Relaxed structures: Fm-3m AgBr(100) on Fd-3m Ge(110)

4 cells of AgBr(100) on 3 of Ge(110), with [001] along [001]; the film is strained by +4.6% and −1.4% in the plane and −0.9% along its normal. The learned potential PET-MAD placed the film on the substrate, for up to three pairs of terminations. DFT then relaxed up to 6 Å on each side of the interface, with the rest of the substrate held and the rest of the film rigid, and the same atoms of each slab alone.

The interface (32 Ag, 32 Br, 66 Ge and 6 H atoms), relaxed in r2SCAN+rVV10:
136
Lattice="0 5.658 0 -12.0024 0 0 0 0 57.6" pbc="T T F"
H -11.991 1.942 6.784
H -7.991 1.942 6.784
H -3.99 1.942 6.784
H -10.001 5.136 6.78
H -6 5.136 6.78
H -1.999 5.136 6.78
Ge -11.999 2.852 8.025
Ge -7.998 2.852 8.025
Ge -3.997 2.852 8.025
Ge -9.998 4.229 8.025
Ge -5.997 4.229 8.025
Ge -1.997 4.229 8.025
Ge -9.998 0.001 9.997
Ge -5.998 0.001 9.997
Ge -1.997 0.001 9.997
Ge -11.998 1.418 9.996
Ge -7.998 1.418 9.996
Ge -3.997 1.418 9.996
Ge -12.001 2.829 11.999
Ge -8 2.829 11.999
Ge -3.999 2.829 11.999
Ge -9.999 4.246 11.999
Ge -5.999 4.246 11.999
Ge -1.998 4.246 11.999
Ge -10.002 0 14
Ge -6.001 0 14
Ge -2 0 14
Ge -8.002 1.415 14
Ge -4.001 1.415 14
Ge 0 1.415 14
Ge -8.002 2.829 16
Ge -4.001 2.829 16
Ge 0 2.829 16
Ge -10.002 4.244 16
Ge -6.001 4.244 16
Ge -2 4.244 16
Ge -10.002 0 18.001
Ge -6.001 0 18.001
Ge -2 0 18.001
Ge -8.002 1.415 18.001
Ge -4.001 1.415 18.001
Ge 0 1.415 18.001
Ge -8.002 2.829 20.001
Ge -4.001 2.829 20.001
Ge 0 2.829 20.001
Ge -10.002 4.244 20.001
Ge -6.001 4.244 20.001
Ge -2 4.244 20.001
Ge -10.002 0 22.001
Ge -6.001 0 22.001
Ge -2 0 22.001
Ge -8.002 1.415 22.001
Ge -4.001 1.415 22.001
Ge 0 1.415 22.001
Ge -8.002 2.824 24.033
Ge -3.996 2.836 23.982
Ge -0.005 2.824 24.005
Ge -10.003 4.249 24.034
Ge -5.997 4.247 24.003
Ge -2.005 4.236 23.982
Ge -10.035 0.034 26.05
Ge -5.935 0.016 25.995
Ge -7.968 1.378 26.047
Ge -0.067 1.396 25.997
Ge -3.967 1.477 26.009
Ge -2.034 5.592 26.012
Ge -7.871 3.044 27.879
Ge -10.132 4.022 27.88
Ge -0.122 2.597 28.127
Ge -4.019 2.815 28.105
Ge -1.988 4.25 28.106
Ge -5.881 4.472 28.124
Ag -1.627 0.571 29.636
Ag -4.391 0.834 29.632
Br -7.853 2.108 30.195
Br -10.143 4.953 30.198
Ag -11.08 1.903 30.481
Ag -6.941 5.146 30.486
Br -1.603 2.563 31.302
Br -4.412 4.498 31.299
Br -10.344 2.118 33.299
Br -7.671 4.944 33.31
Ag -7.59 2.128 33.532
Ag -10.43 4.933 33.532
Br -4.842 1.919 33.711
Br -1.175 5.159 33.711
Ag -3.953 4.793 33.85
Ag -2.074 2.325 33.858
Ag -10.507 2.113 36.458
Br -7.506 2.113 36.458
Ag -4.505 2.113 36.458
Br -1.505 2.113 36.458
Br -10.507 4.942 36.458
Ag -7.506 4.942 36.458
Br -4.505 4.942 36.458
Ag -1.505 4.942 36.458
Br -10.507 2.113 39.301
Ag -7.506 2.113 39.301
Br -4.505 2.113 39.301
Ag -1.505 2.113 39.301
Ag -10.507 4.942 39.301
Br -7.506 4.942 39.301
Ag -4.505 4.942 39.301
Br -1.505 4.942 39.301
Ag -10.507 2.113 42.144
Br -7.506 2.113 42.144
Ag -4.505 2.113 42.144
Br -1.505 2.113 42.144
Br -10.507 4.942 42.144
Ag -7.506 4.942 42.144
Br -4.505 4.942 42.144
Ag -1.505 4.942 42.144
Br -10.507 2.113 44.987
Ag -7.506 2.113 44.987
Br -4.505 2.113 44.987
Ag -1.505 2.113 44.987
Ag -10.507 4.942 44.987
Br -7.506 4.942 44.987
Ag -4.505 4.942 44.987
Br -1.505 4.942 44.987
Br -7.493 2.123 47.777
Br -1.492 2.123 47.777
Br -10.493 4.952 47.777
Br -4.492 4.952 47.777
Ag -10.489 2.122 47.965
Ag -4.488 2.122 47.965
Ag -7.489 4.951 47.965
Ag -1.488 4.951 47.965
Ag -7.492 2.122 50.541
Ag -1.491 2.122 50.541
Ag -10.492 4.951 50.541
Ag -4.491 4.951 50.541
Br -10.495 2.125 50.802
Br -4.494 2.125 50.802
Br -7.495 4.954 50.802
Br -1.494 4.954 50.802

The strained slab of Fm-3m AgBr(100) alone (32 Ag and 32 Br atoms), relaxed in r2SCAN+rVV10:
64
Lattice="0 5.658 0 -12.0024 0 0 0 0 33.6" pbc="T T F"
Br -8.037 2.092 6.753
Br -2.036 2.086 6.753
Br -11.042 4.913 6.755
Br -5.028 4.928 6.762
Ag -11.347 2.08 7.164
Ag -5.343 2.103 7.159
Ag -8.35 4.92 7.163
Ag -2.329 4.907 7.152
Ag -7.412 2.101 9.563
Ag -1.416 2.103 9.565
Ag -10.422 4.931 9.57
Ag -4.416 4.928 9.573
Br -10.442 2.102 9.753
Br -4.443 2.098 9.754
Br -7.444 4.929 9.754
Br -1.443 4.932 9.754
Ag -10.507 2.1 12.542
Br -7.506 2.1 12.542
Ag -4.505 2.1 12.542
Br -1.505 2.1 12.542
Br -10.507 4.929 12.542
Ag -7.506 4.929 12.542
Br -4.505 4.929 12.542
Ag -1.505 4.929 12.542
Br -10.507 2.1 15.385
Ag -7.506 2.1 15.385
Br -4.505 2.1 15.385
Ag -1.505 2.1 15.385
Ag -10.507 4.929 15.385
Br -7.506 4.929 15.385
Ag -4.505 4.929 15.385
Br -1.505 4.929 15.385
Ag -10.507 2.1 18.228
Br -7.506 2.1 18.228
Ag -4.505 2.1 18.228
Br -1.505 2.1 18.228
Br -10.507 4.929 18.228
Ag -7.506 4.929 18.228
Br -4.505 4.929 18.228
Ag -1.505 4.929 18.228
Br -10.507 2.1 21.071
Ag -7.506 2.1 21.071
Br -4.505 2.1 21.071
Ag -1.505 2.1 21.071
Ag -10.507 4.929 21.071
Br -7.506 4.929 21.071
Ag -4.505 4.929 21.071
Br -1.505 4.929 21.071
Br -7.493 2.11 23.861
Br -1.492 2.11 23.861
Br -10.493 4.939 23.861
Br -4.492 4.939 23.861
Ag -10.489 2.109 24.049
Ag -4.488 2.109 24.049
Ag -7.489 4.938 24.049
Ag -1.488 4.938 24.049
Ag -7.492 2.11 26.624
Ag -1.491 2.11 26.624
Ag -10.492 4.939 26.624
Ag -4.491 4.939 26.624
Br -10.495 2.112 26.886
Br -4.494 2.112 26.886
Br -7.495 4.941 26.886
Br -1.494 4.941 26.886
